Relaxed structures from a DFT study of a free-standing (111) film of 3 cation layers cut from polar orthorhombic (Pca21) ZrO2; polar axis c, with 1 × (F⁻ added on the positive face and O replaced by F on the negative face) per 46 Å² cell

They can include metastable forms, forms that only their symmetry keeps from distorting, and reference structures, such as a clean host or a free molecule. Many lattices were held, and may come from another functional. Learned potentials proposed many of the starting structures, and made any amorphous part.

A film (2 F, 23 O and 12 Zr atoms), relaxed in r2SCAN+rVV10:
37
Lattice="7.1749 0 0 3.5716 6.3778 0 0 0 22.7" pbc="T T F"
F 6.103 4.567 7.017
O 0.864 0.22 7.645
O 8.799 5.792 7.64
O 3.669 2.552 7.811
Zr 3.548 4.933 8.331
Zr 5.25 1.329 8.532
Zr 1.847 1.699 8.549
O 6.957 2.531 8.522
Zr 7.233 4.648 8.63
O 3.386 0.289 9.215
O 9.1 3.76 9.314
O 5.113 4.591 9.547
O 6.427 0.005 9.798
O 4.706 2.014 10.494
O 1.625 1.457 10.593
O 7.262 4.629 10.878
Zr 3.501 0.444 11.337
Zr 5.388 3.693 11.432
Zr 7.2 0.253 11.62
Zr 8.852 3.405 11.553
O 3.381 4.484 11.706
O 6.986 2.282 12.177
O 5.467 5.809 12.293
O 5.194 0.089 12.427
O 2.95 2.013 12.7
O 5.21 3.516 13.527
O 8.22 4.058 13.506
O 7.27 0.306 13.889
Zr 7.051 2.426 14.369
Zr 5.19 5.346 14.389
Zr 8.935 5.798 14.376
Zr 3.451 2.326 14.617
O 3.345 0.004 14.679
O 5.323 1.466 15.144
O 3.34 4.457 15.125
O 1.593 2.08 15.329
F 6.377 4.003 15.683

A film (2 F, 23 O and 12 Zr atoms), relaxed in r2SCAN+rVV10:
37
Lattice="7.1749 0 0 3.5716 6.3778 0 0 0 22.6" pbc="T T F"
F 8.428 3.349 6.995
O 0.998 0.12 7.516
O 8.812 5.852 7.594
O 3.705 2.604 7.783
Zr 1.797 1.759 8.349
Zr 3.505 4.943 8.296
Zr 5.187 1.361 8.517
O 6.866 2.533 8.622
Zr 7.381 4.592 8.627
O 3.391 0.263 9.122
O 5.2 4.533 9.342
O 9.148 3.804 9.384
O 6.474 0.006 9.719
O 1.63 1.473 10.473
O 4.664 2.023 10.465
O 7.286 4.65 10.796
Zr 3.48 0.452 11.239
Zr 5.409 3.713 11.324
Zr 7.216 0.283 11.544
Zr 8.887 3.39 11.506
O 3.423 4.494 11.618
O 6.992 2.302 12.091
O 5.473 5.813 12.196
O 5.198 0.095 12.337
O 2.919 2.01 12.64
O 5.219 3.516 13.427
O 8.214 4.071 13.438
O 7.283 0.323 13.806
Zr 7.052 2.437 14.293
Zr 5.19 5.34 14.298
Zr 8.934 5.818 14.281
Zr 3.447 2.331 14.548
O 3.341 0.012 14.599
O 3.345 4.465 15.029
O 5.324 1.475 15.066
O 1.592 2.104 15.266
F 6.357 4.008 15.605
